Relaxed surfaces of CaZn5Cu4In2 (P4/mbm)

Miller indices refer to the conventional cell with roughly a = 8.6 Å, c = 5.0 Å. A slab's termination, or an adsorbate's site, needn't be the most stable one. Unless it was free, the lattice is the bulk crystal's, which may come from another functional.

A (101) slab with H added as an adsorbate (4 Ca, 16 Cu, 1 H, 8 In and 20 Zn atoms), relaxed in RPBE with the first 24 atoms held:
49
Lattice="8.7873 0 0 0 10.2343 0 0 0 23.604" pbc="T T F"
Zn 3.849 9.327 6.447
In 5.526 3.615 6.574
Zn 0.013 7.834 6.851
Zn 6.24 8.326 6.856
Cu 7.211 5.822 7
Cu 5.717 0.69 7.065
Ca 8.727 2.681 7.188
Zn 2.497 7.222 7.348
Cu 2.836 4.581 7.535
In 3.205 1.799 7.553
Cu 1.624 9.67 7.609
Zn 4.858 6.251 7.858
Zn 0.609 5.58 8.356
In 7.761 10.105 8.74
Cu 6.016 2.053 9.149
Cu 7.288 7.195 9.139
Zn 7.063 4.52 9.198
Zn 4.45 4.061 9.435
Ca 4.435 9.113 9.428
Cu 1.567 0.893 9.671
Zn 1.786 3.545 9.69
Cu 2.834 6.022 9.793
In 1.08 8.167 10.04
Zn 8.251 2.496 10.435
Zn 3.852 1.796 10.699
In 5.456 6.34 11.054
Cu 7.269 8.472 11.313
Zn 6.152 0.74 11.417
Cu 5.95 3.415 11.423
Zn 0.031 0.236 11.641
Ca 0.051 5.405 11.683
Zn 2.645 9.991 11.899
Cu 1.625 2.229 11.962
Cu 2.882 7.374 12.036
In 3.407 4.355 12.45
Zn 5.026 8.874 12.653
Zn 0.543 8.278 13.26
In 7.507 2.509 13.537
Cu 6.036 4.874 13.495
Cu 7.221 9.91 13.539
Zn 6.923 7.298 13.759
Ca 4.272 1.368 14.08
Cu 1.294 3.573 14.054
Zn 1.872 6.169 14.247
Cu 2.917 8.786 14.211
Zn 4.422 6.682 14.261
In 0.981 0.702 14.475
Zn 8.256 5.197 14.655
H 3.597 9.726 15.305

A (101) slab with H added as an adsorbate (4 Ca, 16 Cu, 1 H, 8 In and 20 Zn atoms), relaxed in RPBE with the first 24 atoms held:
49
Lattice="8.7873 0 0 0 10.2343 0 0 0 23.604" pbc="T T F"
Zn 3.849 9.327 6.447
In 5.526 3.615 6.574
Zn 0.013 7.834 6.851
Zn 6.24 8.326 6.856
Cu 7.211 5.822 7
Cu 5.717 0.69 7.065
Ca 8.727 2.681 7.188
Zn 2.497 7.222 7.348
Cu 2.836 4.581 7.535
In 3.205 1.799 7.553
Cu 1.624 9.67 7.609
Zn 4.858 6.251 7.858
Zn 0.609 5.58 8.356
In 7.761 10.105 8.74
Cu 6.016 2.053 9.149
Cu 7.288 7.195 9.139
Zn 7.063 4.52 9.198
Zn 4.45 4.061 9.435
Ca 4.435 9.113 9.428
Cu 1.567 0.893 9.671
Zn 1.786 3.545 9.69
Cu 2.834 6.022 9.793
In 1.08 8.167 10.04
Zn 8.251 2.496 10.435
Zn 3.865 1.814 10.69
In 5.502 6.312 11.147
Cu 7.213 8.495 11.326
Zn 6.157 0.76 11.441
Cu 5.976 3.437 11.43
Zn 0.069 0.199 11.662
Ca 8.778 5.407 11.688
Zn 2.707 10.036 11.937
Cu 1.621 2.23 11.952
Cu 2.916 7.361 11.955
In 3.309 4.444 12.28
Zn 5.003 8.987 12.805
Zn 0.423 8.253 13.276
In 7.653 2.464 13.48
Cu 7.239 9.927 13.574
Cu 5.862 4.669 13.759
Zn 6.843 7.244 13.781
Ca 4.376 1.802 14.008
Cu 1.301 3.64 14.005
Cu 2.782 8.692 14.114
Zn 1.812 6.199 14.212
Zn 4.371 6.703 14.268
In 1.143 0.674 14.523
Zn 8.195 5.182 14.643
H 5.172 3.785 14.909

A (101) slab with H added as an adsorbate (4 Ca, 16 Cu, 1 H, 8 In and 20 Zn atoms), relaxed in RPBE with the first 24 atoms held:
49
Lattice="8.7873 0 0 0 10.2343 0 0 0 23.604" pbc="T T F"
Zn 3.849 9.327 6.447
In 5.526 3.615 6.574
Zn 0.013 7.834 6.851
Zn 6.24 8.326 6.856
Cu 7.211 5.822 7
Cu 5.717 0.69 7.065
Ca 8.727 2.681 7.188
Zn 2.497 7.222 7.348
Cu 2.836 4.581 7.535
In 3.205 1.799 7.553
Cu 1.624 9.67 7.609
Zn 4.858 6.251 7.858
Zn 0.609 5.58 8.356
In 7.761 10.105 8.74
Cu 6.016 2.053 9.149
Cu 7.288 7.195 9.139
Zn 7.063 4.52 9.198
Zn 4.45 4.061 9.435
Ca 4.435 9.113 9.428
Cu 1.567 0.893 9.671
Zn 1.786 3.545 9.69
Cu 2.834 6.022 9.793
In 1.08 8.167 10.04
Zn 8.251 2.496 10.435
Zn 3.85 1.798 10.706
In 5.466 6.354 11.045
Cu 7.221 8.504 11.314
Zn 6.161 0.742 11.422
Cu 5.954 3.406 11.443
Zn 0.051 0.249 11.663
Ca 0.049 5.405 11.695
Cu 1.633 2.255 11.97
Cu 2.89 7.328 11.972
Zn 2.669 9.977 11.962
In 3.371 4.456 12.457
Zn 4.999 8.92 12.758
Zn 0.483 8.275 13.151
Cu 5.989 4.842 13.524
In 7.591 2.477 13.563
Cu 7.234 9.931 13.568
Zn 6.918 7.28 13.745
Ca 4.339 1.611 13.94
Cu 1.315 3.586 14.078
Zn 1.745 6.206 14.244
Cu 2.795 8.656 14.208
Zn 4.458 6.697 14.262
In 1.122 0.656 14.52
Zn 8.2 5.147 14.675
H 2.95 7.303 15.283

A (101) slab (4 Ca, 16 Cu, 8 In and 20 Zn atoms), relaxed in RPBE with the first 24 atoms held:
48
Lattice="8.7873 0 0 0 10.2343 0 0 0 23.604" pbc="T T F"
Zn 3.849 9.327 6.447
In 5.526 3.615 6.574
Zn 0.013 7.834 6.851
Zn 6.24 8.326 6.856
Cu 7.211 5.822 7
Cu 5.717 0.69 7.065
Ca 8.727 2.681 7.188
Zn 2.497 7.222 7.348
Cu 2.836 4.581 7.535
In 3.205 1.799 7.553
Cu 1.624 9.67 7.609
Zn 4.858 6.251 7.858
Zn 0.609 5.58 8.356
In 7.761 10.105 8.74
Cu 6.016 2.053 9.149
Cu 7.288 7.195 9.139
Zn 7.063 4.52 9.198
Zn 4.45 4.061 9.435
Ca 4.435 9.113 9.428
Cu 1.567 0.893 9.671
Zn 1.786 3.545 9.69
Cu 2.834 6.022 9.793
In 1.08 8.167 10.04
Zn 8.251 2.496 10.435
Zn 3.859 1.801 10.681
In 5.468 6.354 11.073
Cu 7.228 8.497 11.318
Zn 6.175 0.738 11.414
Cu 5.962 3.386 11.441
Zn 0.056 0.224 11.678
Ca 0.047 5.41 11.662
Zn 2.68 10.01 11.904
Cu 1.624 2.236 11.956
Cu 2.894 7.333 11.971
In 3.385 4.406 12.392
Zn 5.01 8.932 12.733
Zn 0.475 8.268 13.281
Cu 6.018 4.849 13.507
In 7.604 2.481 13.564
Cu 7.23 9.929 13.578
Zn 6.886 7.3 13.793
Ca 4.343 1.612 13.924
Cu 1.322 3.605 14.037
Cu 2.834 8.709 14.108
Zn 1.85 6.191 14.225
Zn 4.407 6.676 14.274
In 1.132 0.678 14.523
Zn 8.243 5.197 14.64
